Relaxed structures from a DFT study of an O vacancy in a stack of amorphous HfO2 between W(110) electrodes

They can include metastable forms and reference structures, such as a clean host or a free molecule. Learned potentials proposed many of the starting structures, and made any amorphous part.

A periodic cell (Hf52O103W80), relaxed in r2SCAN:
235
Lattice="10.3903 0 0 -0.9665 10.9352 0 0.1414 0.2053 28.308" pbc="T T T"
W 7.892 0.499 0.128
W 2.572 1.899 0.11
W -0.1 2.676 0.121
W 4.926 3.949 0.084
W 7.389 5.92 0.117
W 4.447 9.449 0.14
W 1.802 10.135 0.102
W 5.18 1.218 0.167
W 6.131 4.986 2.24
W 3.479 5.704 2.22
W 0.818 6.381 2.161
W 8.575 7.052 2.23
W 5.892 7.723 2.219
W 0.55 9.11 2.185
W 8.312 9.761 2.235
W 3.965 0.227 2.324
W 1.3 0.901 2.278
W 9.027 1.575 2.277
W 6.406 2.277 2.286
W 3.737 2.969 2.284
W 1.061 3.641 2.262
W 8.803 4.314 2.28
W 3.215 8.403 2.257
W 5.657 10.455 2.293
W 7.837 0.567 4.514
W 5.175 1.249 4.524
W 2.51 1.941 4.52
W -0.135 2.608 4.513
W 7.59 3.301 4.521
W 4.938 3.984 4.501
W 2.27 4.679 4.47
W -0.38 5.345 4.482
W 7.344 6.035 4.465
W 4.694 6.708 4.472
W 2.015 7.412 4.475
W -0.631 8.083 4.46
W 7.104 8.766 4.472
W 4.445 9.444 4.495
W 1.77 10.141 4.507
W -0.867 10.816 4.505
W 3.73 2.956 6.74
W 1.1 3.643 6.745
W 8.813 4.322 6.705
W 3.477 5.71 6.726
W 0.831 6.406 6.699
W 8.55 7.058 6.675
W 5.885 7.725 6.696
W 3.208 8.435 6.72
W 8.31 9.812 6.724
W 5.653 10.493 6.715
W 3.952 0.238 6.755
W 1.302 0.922 6.792
W 9.033 1.611 6.781
W 6.408 2.267 6.792
W 6.164 4.984 6.766
W 0.582 9.119 6.751
W 7.122 8.786 8.849
W 4.928 3.99 8.894
W 2.31 4.759 8.867
W -0.389 5.363 8.872
W 7.377 5.971 8.882
W 4.634 6.84 8.886
W 9.63 7.981 8.863
W 4.539 9.491 8.897
W 7.832 0.55 9.038
W 5.117 1.245 8.983
W -0.075 2.744 8.974
W 2.062 7.422 9.009
W 1.777 10.127 8.969
W -0.832 10.838 8.965
W 2.579 1.949 9.08
W 7.695 3.259 9.198
O 5.679 5.557 10.164
O 1.084 2.455 10.735
O 1.785 8.714 10.72
O 8.284 8.525 10.804
O 3.983 1.708 10.926
O 7.901 0.549 11.112
O 7.618 3.077 11.212
O -0.668 10.953 11.255
Hf -0.142 8.963 11.397
Hf 9.441 1.854 11.542
Hf 0.34 5.359 11.649
Hf 3.663 9.133 11.557
Hf 6.652 9.477 11.624
Hf 6.01 1.772 11.744
Hf 2.221 1.231 11.933
O 5.395 7.892 12.094
O 2.248 5.483 12.153
Hf 5.472 5.814 12.164
O -0.346 7.114 12.434
O 4.963 10.55 12.445
O 5.423 3.677 12.555
O 9.779 3.722 12.563
O 7.288 5.656 12.584
O 2.23 10.502 12.618
O 2.984 7.984 13.173
O 2.519 2.672 13.315
O 0.263 1.391 13.405
O 7.565 1.809 13.355
Hf 7.728 3.896 13.545
O 0.061 9.459 13.55
O 7.355 10.103 13.485
O 5.077 1.494 13.844
Hf 2.476 6.135 14.034
O 0.485 5.324 14.074
O 4.538 5.589 14.055
Hf 2.132 9.379 14.289
Hf 4.244 3.229 14.406
Hf 0.693 3.316 14.416
Hf 9.055 10.63 14.412
Hf 6.574 0.343 14.486
Hf 9.65 7.099 14.458
O 8.299 5.668 14.871
O 1.224 7.56 14.895
O 9.088 3.26 15.043
O 6.283 3.784 15.071
O 4.093 9.887 15.1
O 2.486 4.355 15.16
O 8.888 8.737 15.461
O 8.514 0.137 15.862
Hf 5.446 6.012 15.93
O 3.467 7.087 15.913
O 6.08 7.96 15.882
O 3.367 2.022 16.006
O 0.718 0.679 16.09
O 1.621 9.552 16.283
O 6.332 1.311 16.473
O -0.294 6.494 16.533
O 0.513 3.593 16.586
O 4.514 4.296 16.642
Hf 9.1 4.756 16.565
Hf 4.286 8.757 16.788
Hf 7.545 9.028 16.937
Hf 1.394 7.497 17.042
Hf 2.596 0.584 17.122
Hf 6.245 3.218 17.15
O 7.029 5.204 17.071
Hf 9.577 1.299 17.235
Hf 2.538 3.932 17.283
O 8.348 2.933 17.596
O 5.795 9.662 17.788
O 3.336 10.525 17.754
O 2.041 5.804 17.91
O 5.115 6.669 17.982
O 2.012 2.236 18.215
O 8.378 10.444 18.23
O 7.877 7.643 18.288
Hf 5.968 0.496 18.435
O 3.054 8.135 18.415
O 5.148 2.316 18.623
O 0.564 8.188 18.723
O 9.006 5.314 18.789
Hf 6.747 6.012 19.037
O 3.552 4.313 19.143
O 1.186 10.975 19.16
O 9.898 1.646 19.316
O 6.774 4.01 19.451
Hf 3.42 6.335 19.53
Hf 9.45 7.317 19.634
Hf 8.929 3.5 19.715
Hf 2.553 9.635 19.724
O 7.409 0.921 19.769
O 0.65 3.754 19.958
Hf 1.587 1.862 20.177
O 4.137 10.796 20.195
Hf 8.163 10.795 20.304
Hf 4.88 3.537 20.433
O 5.209 5.877 20.491
O 9.137 9.036 20.666
O 7.573 6.841 20.791
O 3.436 2.057 20.992
O 3.919 8.177 21.001
O 2.345 5.879 21.099
O -0.227 6.448 21.24
O 6.536 9.619 21.305
O 0.559 0.391 21.369
O 9.045 4.215 21.509
O 1.631 9.416 21.504
Hf 6.444 0.539 21.676
O 6.168 2.516 21.747
Hf 0.874 4.787 21.726
Hf 5.769 7.718 21.757
O 8.532 1.098 22.025
O 1.31 2.753 22.262
O 4.246 4.032 22.4
Hf -0.237 9.343 22.411
O 4.67 0.175 22.744
Hf 8.534 5.897 22.679
Hf 10.217 1.469 23.027
O 6.476 6.134 23.007
Hf 3.098 9.208 23.011
Hf 3.478 2.15 23.144
O 9.262 7.757 23.24
Hf 5.974 4.063 23.479
O 4.947 8.475 23.465
O 0.023 5.28 23.632
O 7.942 4.064 23.716
O 9.133 10.516 23.75
O 1.136 8.809 23.885
O 2.088 0.952 24.129
O 5.268 2.283 24.321
O 10.144 2.535 24.708
O 2.821 3.504 24.711
O 2.141 6.502 24.811
Hf 0.234 7.092 24.818
O 6.35 10.891 24.876
O 3.135 9.663 24.975
O 8.625 6.146 25.077
O 5.464 4.856 25.232
Hf 9.147 4.169 25.433
Hf 1.144 10.183 25.631
Hf 3.477 5.351 25.656
O 7.018 8.488 25.693
Hf 5.013 9.225 25.658
Hf 8.202 10.167 25.695
Hf 6.447 1.526 25.818
Hf 1.538 2.357 25.836
Hf 6.715 6.466 25.869
O -0.504 8.838 25.876
O 4.72 7.151 25.995
O 7.637 3.107 26.141
O 0.442 0.415 26.172
O 2.869 0.903 26.698
O 0.498 4.194 26.664
O 4.44 11.003 26.762
O 0.496 6.94 26.99
W 7.738 3.426 28.229
W 4.749 6.978 28.226
W -0.535 8.368 28.15
W 2.493 4.739 28.274
W -0.261 5.509 28.276
W 2.151 7.571 28.266
W 7.208 8.894 28.293
W -0.774 11.123 28.267

A periodic cell (Hf52O103W80), relaxed in r2SCAN:
235
Lattice="10.3903 0 0 -0.9665 10.9352 0 0.1414 0.2053 28.308" pbc="T T T"
W 7.07 8.707 0.018
W 7.892 0.509 0.134
W 2.574 1.906 0.112
W -0.099 2.684 0.121
W 4.927 3.958 0.087
W 7.389 5.939 0.117
W 4.454 9.456 0.137
W 1.804 10.141 0.105
W 5.182 1.225 0.169
W 6.134 4.996 2.241
W 3.482 5.712 2.221
W 0.82 6.389 2.163
W 8.579 7.056 2.236
W 5.892 7.733 2.227
W 0.553 9.118 2.188
W 8.316 9.769 2.24
W 3.968 0.234 2.325
W 1.301 0.909 2.279
W 9.029 1.583 2.28
W 6.407 2.287 2.29
W 3.739 2.977 2.285
W 1.063 3.65 2.264
W 8.804 4.323 2.282
W 3.218 8.411 2.259
W 5.655 10.466 2.3
W 7.839 0.575 4.518
W 5.176 1.257 4.527
W 2.512 1.949 4.521
W -0.133 2.617 4.515
W 7.591 3.309 4.524
W 4.94 3.992 4.504
W 2.272 4.687 4.471
W -0.377 5.352 4.485
W 7.346 6.043 4.468
W 4.695 6.715 4.476
W 2.017 7.42 4.477
W -0.628 8.09 4.463
W 7.105 8.775 4.476
W 4.446 9.452 4.498
W 1.772 10.149 4.509
W -0.865 10.824 4.509
W 3.731 2.963 6.743
W 1.102 3.65 6.748
W 8.814 4.33 6.707
W 3.478 5.717 6.729
W 0.833 6.413 6.702
W 8.552 7.065 6.677
W 5.886 7.733 6.699
W 3.209 8.442 6.722
W 8.312 9.82 6.728
W 5.655 10.501 6.717
W 3.953 0.246 6.757
W 1.303 0.929 6.794
W 9.034 1.619 6.784
W 6.41 2.274 6.794
W 6.165 4.991 6.769
W 0.584 9.127 6.754
W 4.929 3.997 8.896
W 2.311 4.766 8.871
W -0.389 5.369 8.874
W 7.377 5.978 8.885
W 4.635 6.846 8.889
W 9.631 7.987 8.866
W 7.122 8.792 8.851
W 4.54 9.498 8.898
W 7.833 0.557 9.041
W 5.118 1.253 8.985
W -0.074 2.75 8.976
W 2.063 7.428 9.011
W 1.778 10.134 8.971
W -0.83 10.844 8.967
W 2.581 1.956 9.083
W 7.697 3.265 9.202
O 5.681 5.563 10.166
O 1.086 2.46 10.737
O 1.787 8.721 10.722
O 8.287 8.531 10.808
O 3.986 1.713 10.927
O 7.904 0.553 11.115
O 7.62 3.082 11.215
O -0.665 10.959 11.258
Hf -0.139 8.969 11.4
Hf 9.443 1.859 11.544
Hf 3.666 9.137 11.56
Hf 6.656 9.482 11.63
Hf 6.013 1.775 11.746
Hf 0.343 5.363 11.651
Hf 2.223 1.235 11.935
O 5.397 7.897 12.095
O 2.251 5.487 12.154
Hf 5.474 5.817 12.167
O -0.343 7.119 12.436
O 4.965 10.555 12.444
O 5.427 3.681 12.557
O 9.781 3.726 12.564
O 7.291 5.661 12.585
O 2.233 10.507 12.619
O 2.985 7.988 13.173
O 2.522 2.676 13.316
O 0.264 1.395 13.408
O 7.566 1.812 13.357
Hf 7.729 3.9 13.546
O 7.357 10.106 13.489
O 0.065 9.465 13.551
O 5.078 1.497 13.846
Hf 2.477 6.138 14.036
O 0.487 5.327 14.073
O 4.54 5.592 14.056
Hf 2.132 9.382 14.29
Hf 4.246 3.232 14.41
Hf 0.694 3.32 14.416
Hf 9.057 10.634 14.415
Hf 6.575 0.348 14.491
Hf 9.65 7.1 14.459
O 8.298 5.671 14.873
O 1.224 7.563 14.895
O 9.09 3.266 15.042
O 6.285 3.785 15.072
O 4.095 9.89 15.099
O 2.486 4.359 15.162
O 8.89 8.74 15.461
O 8.516 0.14 15.866
Hf 5.447 6.013 15.931
O 3.468 7.088 15.913
O 6.081 7.962 15.883
O 3.366 2.025 16.008
O 0.721 0.675 16.094
O 1.627 9.553 16.285
O 6.332 1.312 16.474
O -0.294 6.494 16.533
O 0.514 3.593 16.585
O 4.514 4.296 16.641
Hf 9.1 4.756 16.566
Hf 4.286 8.759 16.788
Hf 7.546 9.028 16.938
Hf 1.395 7.498 17.042
Hf 2.599 0.585 17.125
O 7.029 5.204 17.072
Hf 9.58 1.298 17.24
Hf 6.245 3.219 17.152
Hf 2.538 3.932 17.284
O 8.35 2.931 17.596
O 5.796 9.663 17.788
O 3.339 10.526 17.757
O 2.041 5.804 17.91
O 5.116 6.67 17.983
O 2.008 2.236 18.217
O 8.377 10.443 18.234
O 7.878 7.642 18.287
Hf 5.971 0.496 18.438
O 3.051 8.136 18.411
O 5.146 2.315 18.622
O 0.562 8.187 18.722
O 9.005 5.312 18.789
Hf 6.747 6.011 19.037
O 3.553 4.314 19.142
O 1.188 10.975 19.162
O 9.898 1.644 19.32
O 6.771 4.008 19.446
Hf 3.42 6.338 19.531
Hf 9.45 7.315 19.635
Hf 8.928 3.498 19.716
Hf 2.558 9.633 19.725
O 7.41 0.925 19.772
O 0.649 3.752 19.959
Hf 1.586 1.86 20.179
O 4.14 10.797 20.198
Hf 8.163 10.792 20.308
Hf 4.878 3.537 20.432
O 5.21 5.874 20.492
O 9.136 9.033 20.668
O 7.573 6.84 20.79
O 3.435 2.058 20.992
O 3.92 8.174 20.982
O 2.346 5.876 21.098
O -0.227 6.443 21.238
O 6.534 9.619 21.304
O 0.558 0.388 21.372
O 9.041 4.213 21.509
O 1.632 9.415 21.505
Hf 6.445 0.543 21.679
O 6.17 2.52 21.748
Hf 0.876 4.785 21.726
Hf 5.766 7.718 21.753
O 8.532 1.094 22.031
O 1.309 2.749 22.264
O 4.244 4.032 22.4
Hf -0.236 9.341 22.412
O 4.669 0.182 22.745
Hf 8.536 5.895 22.679
Hf 10.218 1.461 23.034
O 6.478 6.134 23.008
Hf 3.094 9.217 23.016
Hf 3.475 2.152 23.145
O 9.272 7.751 23.238
Hf 5.974 4.064 23.476
O 4.932 8.472 23.454
O 0.027 5.277 23.63
O 7.941 4.063 23.718
O 9.135 10.508 23.754
O 1.137 8.813 23.89
O 2.086 0.952 24.131
O 5.265 2.287 24.322
O 10.145 2.536 24.709
O 2.819 3.505 24.713
O 2.143 6.501 24.811
Hf 0.237 7.089 24.818
O 6.354 10.906 24.885
O 3.138 9.671 24.977
O 8.633 6.142 25.077
O 5.464 4.859 25.23
Hf 9.148 4.167 25.435
O 7.007 8.471 25.563
Hf 1.143 10.186 25.633
Hf 3.478 5.351 25.657
Hf 5.022 9.225 25.652
Hf 8.196 10.147 25.707
Hf 6.441 1.533 25.819
Hf 1.535 2.358 25.839
Hf 6.717 6.474 25.852
O -0.502 8.836 25.881
O 4.72 7.152 25.994
O 7.635 3.111 26.146
O 0.439 0.413 26.173
O 2.868 0.907 26.7
O 0.498 4.201 26.666
O 4.441 11.008 26.765
O 0.502 6.945 26.994
W -0.539 8.376 28.145
W 7.739 3.438 28.232
W 4.755 6.991 28.219
W 2.495 4.747 28.277
W -0.262 5.518 28.277
W 2.155 7.578 28.269
W -0.775 11.134 28.265

A periodic cell (Hf52O103W80), relaxed in r2SCAN:
235
Lattice="10.3903 0 0 -0.9665 10.9352 0 0.1414 0.2053 28.308" pbc="T T T"
W 7.074 8.695 0.006
W 7.897 0.499 0.129
W 2.577 1.897 0.111
W -0.095 2.675 0.121
W 4.931 3.948 0.085
W 7.394 5.925 0.115
W 4.455 9.448 0.139
W 1.808 10.133 0.103
W 5.186 1.217 0.168
W 6.137 4.986 2.239
W 3.485 5.703 2.22
W 0.824 6.38 2.161
W 8.582 7.049 2.233
W 5.896 7.723 2.223
W 0.556 9.109 2.186
W 8.318 9.76 2.237
W 3.971 0.226 2.324
W 1.305 0.9 2.278
W 9.033 1.575 2.279
W 6.411 2.277 2.287
W 3.742 2.968 2.284
W 1.066 3.64 2.262
W 8.808 4.314 2.28
W 3.221 8.402 2.258
W 5.661 10.456 2.296
W 7.842 0.566 4.516
W 5.18 1.248 4.525
W 2.515 1.94 4.52
W -0.129 2.608 4.513
W 7.595 3.3 4.522
W 4.944 3.982 4.502
W 2.275 4.678 4.47
W -0.374 5.344 4.483
W 7.349 6.034 4.466
W 4.699 6.706 4.474
W 2.021 7.411 4.476
W -0.625 8.081 4.461
W 7.109 8.765 4.474
W 4.45 9.443 4.496
W 1.775 10.14 4.507
W -0.861 10.815 4.506
W 3.736 2.954 6.741
W 1.105 3.641 6.746
W 8.818 4.321 6.705
W 3.482 5.708 6.727
W 0.836 6.404 6.7
W 8.555 7.056 6.675
W 5.89 7.724 6.697
W 3.213 8.434 6.721
W 8.316 9.811 6.725
W 5.658 10.492 6.716
W 3.957 0.237 6.756
W 1.307 0.92 6.792
W 9.039 1.61 6.782
W 6.413 2.265 6.793
W 6.169 4.982 6.767
W 0.587 9.118 6.752
W 7.127 8.785 8.849
W 4.933 3.988 8.895
W 2.315 4.758 8.868
W -0.384 5.361 8.873
W 7.383 5.969 8.883
W 4.639 6.838 8.887
W 9.636 7.979 8.863
W 4.545 9.489 8.898
W 7.837 0.549 9.039
W 5.121 1.244 8.983
W -0.07 2.743 8.974
W 2.067 7.421 9.01
W 1.782 10.125 8.969
W -0.827 10.837 8.966
W 2.584 1.948 9.081
W 7.701 3.257 9.198
O 5.685 5.555 10.164
O 1.089 2.454 10.735
O 1.79 8.715 10.721
O 8.29 8.523 10.804
O 3.988 1.706 10.926
O 7.907 0.548 11.113
O 7.622 3.076 11.211
O -0.663 10.952 11.256
Hf -0.137 8.962 11.399
Hf 9.446 1.853 11.543
Hf 0.347 5.357 11.65
Hf 3.669 9.132 11.558
Hf 6.658 9.476 11.623
Hf 6.015 1.77 11.744
Hf 2.226 1.229 11.934
O 5.4 7.891 12.093
O 2.255 5.483 12.153
Hf 5.476 5.813 12.164
O -0.34 7.113 12.434
O 4.968 10.549 12.445
O 5.428 3.675 12.555
O 9.785 3.721 12.563
O 7.293 5.656 12.584
O 2.236 10.502 12.618
O 2.99 7.984 13.174
O 2.525 2.67 13.315
O 0.268 1.39 13.406
O 7.571 1.808 13.354
Hf 7.734 3.896 13.545
O 0.067 9.458 13.55
O 7.361 10.102 13.485
O 5.083 1.493 13.845
Hf 2.482 6.134 14.035
O 0.492 5.323 14.073
O 4.544 5.588 14.055
Hf 2.138 9.378 14.29
Hf 4.25 3.228 14.405
Hf 0.699 3.315 14.416
Hf 9.06 10.628 14.412
Hf 6.58 0.341 14.486
Hf 9.656 7.098 14.458
O 8.305 5.666 14.87
O 1.229 7.559 14.895
O 9.094 3.26 15.042
O 6.289 3.782 15.07
O 4.099 9.887 15.1
O 2.492 4.354 15.16
O 8.894 8.736 15.461
O 8.519 0.134 15.863
Hf 5.45 6.01 15.93
O 3.473 7.085 15.913
O 6.085 7.959 15.883
O 3.371 2.021 16.007
O 0.724 0.674 16.093
O 1.631 9.549 16.284
O 6.338 1.309 16.474
O -0.289 6.491 16.532
O 0.519 3.591 16.584
O 4.519 4.294 16.642
Hf 9.105 4.754 16.564
Hf 4.29 8.756 16.789
Hf 7.55 9.025 16.937
Hf 1.399 7.495 17.042
Hf 2.602 0.582 17.124
Hf 6.25 3.217 17.15
O 7.034 5.202 17.071
Hf 9.582 1.295 17.237
Hf 2.543 3.93 17.283
O 8.354 2.931 17.596
O 5.8 9.659 17.789
O 3.342 10.523 17.757
O 2.047 5.801 17.91
O 5.12 6.667 17.983
O 2.016 2.234 18.217
O 8.381 10.441 18.232
O 7.882 7.64 18.288
Hf 5.975 0.494 18.437
O 3.057 8.133 18.414
O 5.153 2.314 18.623
O 0.566 8.184 18.721
O 9.011 5.312 18.789
Hf 6.751 6.009 19.037
O 3.558 4.311 19.143
O 1.192 10.972 19.161
O 9.903 1.642 19.318
O 6.778 4.007 19.45
Hf 3.425 6.334 19.53
Hf 9.454 7.314 19.635
Hf 8.934 3.497 19.715
Hf 2.562 9.633 19.726
O 7.415 0.921 19.772
O 0.655 3.751 19.959
Hf 1.592 1.858 20.178
O 4.144 10.794 20.197
Hf 8.168 10.792 20.306
Hf 4.885 3.534 20.433
O 5.215 5.875 20.492
O 9.142 9.032 20.668
O 7.577 6.838 20.791
O 3.441 2.055 20.992
O 3.924 8.175 20.994
O 2.351 5.875 21.099
O -0.221 6.442 21.239
O 6.54 9.617 21.306
O 0.564 0.387 21.371
O 9.048 4.211 21.509
O 1.636 9.413 21.505
Hf 6.45 0.539 21.679
O 6.174 2.516 21.748
Hf 0.88 4.784 21.726
Hf 5.773 7.715 21.756
O 8.538 1.094 22.029
O 1.315 2.749 22.263
O 4.25 4.029 22.401
Hf -0.231 9.34 22.412
O 4.674 0.175 22.746
Hf 8.54 5.893 22.68
Hf 10.223 1.463 23.031
O 6.483 6.132 23.01
Hf 3.101 9.21 23.014
Hf 3.482 2.148 23.145
O 9.273 7.751 23.239
Hf 5.979 4.06 23.479
O 4.944 8.47 23.461
O 0.03 5.275 23.631
O 7.947 4.06 23.718
O 9.139 10.509 23.753
O 1.142 8.808 23.888
O 2.092 0.948 24.13
O 5.272 2.282 24.322
O 10.149 2.532 24.71
O 2.825 3.501 24.713
O 2.147 6.499 24.811
Hf 0.241 7.088 24.818
O 6.355 10.895 24.878
O 3.141 9.664 24.977
O 8.635 6.141 25.077
O 5.469 4.854 25.232
Hf 9.152 4.165 25.435
O 7.018 8.476 25.619
Hf 1.148 10.18 25.632
Hf 3.482 5.348 25.657
Hf 5.023 9.222 25.654
Hf 8.202 10.154 25.7
Hf 6.449 1.526 25.82
Hf 1.541 2.353 25.838
Hf 6.721 6.468 25.857
O -0.499 8.833 25.88
O 4.725 7.148 25.995
O 7.64 3.106 26.143
O 0.445 0.409 26.173
O 2.874 0.901 26.698
O 0.502 4.193 26.666
O 4.446 11.001 26.764
O 0.504 6.938 26.992
W -0.532 8.367 28.148
W 7.743 3.427 28.23
W 4.758 6.98 28.222
W 2.499 4.739 28.276
W -0.256 5.509 28.276
W 2.158 7.569 28.267
W -0.769 11.123 28.267

A periodic cell (Hf52O103W80), relaxed in r2SCAN:
235
Lattice="10.3903 0 0 -0.9665 10.9352 0 0.1414 0.2053 28.308" pbc="T T T"
W 7.895 0.492 0.119
W 2.572 1.895 0.105
W -0.098 2.676 0.116
W 4.925 3.947 0.07
W 7.385 5.91 0.107
W 4.442 9.449 0.137
W 1.802 10.135 0.088
W 5.18 1.219 0.159
W 6.128 4.977 2.229
W 3.473 5.695 2.212
W 0.815 6.371 2.153
W 8.569 7.049 2.217
W 5.886 7.714 2.203
W 3.207 8.395 2.244
W 0.545 9.104 2.172
W 8.306 9.753 2.225
W 3.96 0.22 2.313
W 1.296 0.895 2.27
W 9.025 1.568 2.27
W 6.404 2.271 2.273
W 3.734 2.963 2.276
W 1.057 3.635 2.253
W 8.799 4.306 2.273
W 5.656 10.444 2.28
W -0.638 8.07 4.448
W 7.831 0.559 4.499
W 5.169 1.238 4.513
W 2.501 1.934 4.509
W -0.14 2.596 4.512
W 7.585 3.289 4.516
W 4.934 3.971 4.492
W 2.262 4.668 4.463
W -0.386 5.333 4.475
W 7.337 6.022 4.451
W 4.686 6.695 4.458
W 2.005 7.402 4.463
W 7.096 8.754 4.46
W 4.438 9.432 4.478
W 1.763 10.131 4.495
W -0.873 10.805 4.496
W 3.933 0.234 6.73
W 3.722 2.945 6.733
W 1.089 3.628 6.745
W 8.81 4.308 6.705
W 3.464 5.697 6.719
W 0.824 6.389 6.696
W 8.538 7.037 6.661
W 5.873 7.703 6.674
W 3.198 8.423 6.706
W 0.572 9.108 6.74
W 8.295 9.797 6.703
W 5.641 10.479 6.693
W 1.297 0.91 6.787
W 9.025 1.592 6.788
W 6.408 2.249 6.787
W 6.157 4.965 6.757
W 9.605 7.964 8.821
W 7.065 8.761 8.812
W 4.49 9.463 8.828
W 5.114 1.234 8.949
W 4.926 3.976 8.887
W 2.306 4.752 8.864
W -0.4 5.338 8.89
W 7.368 5.924 8.873
W 4.618 6.824 8.885
W -0.072 2.728 8.99
W 2.028 7.402 9.014
W 1.778 10.091 8.968
W -0.821 10.816 8.96
W 7.813 0.485 9.06
W 2.575 1.936 9.079
W 7.705 3.216 9.226
O 5.67 5.537 10.159
O 8.175 8.379 10.614
O 1.691 8.767 10.702
O 1.067 2.465 10.791
O 3.957 1.628 10.881
O 7.988 0.391 11.123
O -0.561 10.897 11.143
O 7.619 2.971 11.201
Hf -0.394 8.81 11.467
Hf 9.452 1.774 11.571
Hf 3.631 9.006 11.552
Hf 0.464 5.134 11.714
Hf 6.004 1.657 11.756
Hf 6.72 9.336 11.816
Hf 2.209 1.098 11.927
O 5.387 7.763 12.065
O 4.898 10.454 12.139
O 2.368 5.349 12.21
Hf 5.458 5.677 12.19
O -0.268 6.904 12.396
O 5.339 3.579 12.516
O 7.267 5.498 12.642
O 2.311 10.457 12.63
O 9.77 3.594 12.673
O 2.971 7.907 13.178
O 7.571 1.729 13.347
O 0.188 1.206 13.369
O 2.463 2.501 13.377
O 0.181 9.382 13.521
Hf 7.785 3.787 13.638
O 5.085 1.388 13.74
O 6.827 9.972 13.743
O 0.568 5.177 14.115
O 4.563 5.531 14.108
Hf 2.494 6.054 14.091
Hf 8.839 10.303 14.066
Hf 2.127 9.339 14.291
Hf 4.25 3.128 14.372
Hf 9.681 7.005 14.41
Hf 0.724 3.099 14.552
Hf 6.541 0.381 14.665
O 8.406 5.507 14.862
O 1.23 7.499 14.916
O 6.276 3.637 15.094
O 9.127 3.04 15.22
O 2.55 4.222 15.216
O 4.099 9.893 15.152
O 8.843 8.645 15.347
O 7.668 11.024 15.765
O 6.089 7.969 15.92
O 3.687 1.91 15.975
Hf 5.404 6.059 15.976
O 3.464 7.093 15.95
O 0.858 1.16 16.081
O 1.571 9.609 16.278
O 6.52 1.315 16.579
Hf 9.146 4.784 16.643
O -0.325 6.562 16.567
O 0.545 3.769 16.708
O 4.535 4.377 16.769
Hf 4.315 8.771 16.852
Hf 7.592 9.076 16.895
Hf 9.526 1.405 17.044
Hf 2.649 0.677 17.083
O 7.016 5.256 17.065
Hf 1.363 7.575 17.064
Hf 6.241 3.271 17.186
Hf 2.548 4.105 17.374
O 8.341 3.023 17.67
O 5.846 9.699 17.784
O 3.377 10.559 17.773
O 2.019 5.922 18.026
O 5.109 6.773 18.028
O 8.408 10.531 18.149
O 2.252 2.352 18.241
O 7.885 7.709 18.3
Hf 6.016 0.515 18.477
O 3.041 8.208 18.462
O 5.185 2.336 18.66
O 0.532 8.291 18.718
O 9.011 5.369 18.808
Hf 6.752 6.084 19.049
O 1.189 11.053 19.122
O 9.971 1.712 19.242
O 3.596 4.439 19.233
O 6.77 4.085 19.48
Hf 3.443 6.451 19.632
Hf 9.457 7.367 19.635
Hf 8.966 3.531 19.712
Hf 2.554 9.742 19.717
O 7.457 0.978 19.797
O 0.688 3.824 19.945
Hf 1.623 1.935 20.135
O 4.178 10.834 20.228
Hf 8.243 10.885 20.217
Hf 4.91 3.545 20.44
O 5.253 6.018 20.536
O 9.139 9.101 20.649
O 7.614 6.886 20.814
O 3.474 2.072 20.994
O 3.928 8.248 21.069
O 2.373 5.959 21.193
O -0.193 6.516 21.246
O 0.601 0.449 21.339
O 6.561 9.659 21.328
O 9.083 4.267 21.509
O 1.639 9.488 21.497
Hf 6.509 0.562 21.703
Hf 0.896 4.84 21.734
O 6.206 2.551 21.781
Hf 5.81 7.772 21.785
O 8.59 1.154 22.013
O 1.357 2.806 22.248
O 4.273 4.062 22.4
Hf -0.232 9.377 22.386
Hf 8.553 5.941 22.669
O 4.701 0.212 22.761
Hf 10.27 1.513 23.004
O 6.508 6.182 23.045
Hf 3.114 9.245 22.989
Hf 3.509 2.173 23.127
O 9.261 7.803 23.246
Hf 6.001 4.087 23.474
O 4.971 8.517 23.504
O 0.04 5.32 23.636
O 7.969 4.102 23.716
O 9.166 10.556 23.738
O 1.15 8.834 23.86
O 2.105 0.984 24.12
O 5.288 2.318 24.332
O 10.179 2.572 24.696
O 2.84 3.532 24.709
O 2.154 6.531 24.828
Hf 0.248 7.125 24.81
O 6.36 10.904 24.852
O 3.134 9.685 24.974
O 8.649 6.181 25.093
O 5.481 4.876 25.233
Hf 9.167 4.196 25.421
Hf 3.491 5.368 25.647
Hf 5.009 9.243 25.638
Hf 1.151 10.209 25.599
Hf 8.22 10.198 25.66
Hf 6.462 1.542 25.809
Hf 1.562 2.383 25.826
O 7.036 8.527 25.785
Hf 6.728 6.484 25.857
O -0.491 8.863 25.865
O 4.735 7.17 25.994
O 7.67 3.107 26.129
O 0.448 0.438 26.168
O 2.88 0.908 26.689
O 0.517 4.209 26.674
O 4.465 11.009 26.758
O 0.491 6.948 26.987
W -0.531 8.372 28.149
W 7.743 3.422 28.218
W 4.75 6.973 28.22
W 2.489 4.733 28.261
W -0.264 5.513 28.271
W 2.152 7.567 28.258
W 7.21 8.888 28.256
W -0.771 11.123 28.257
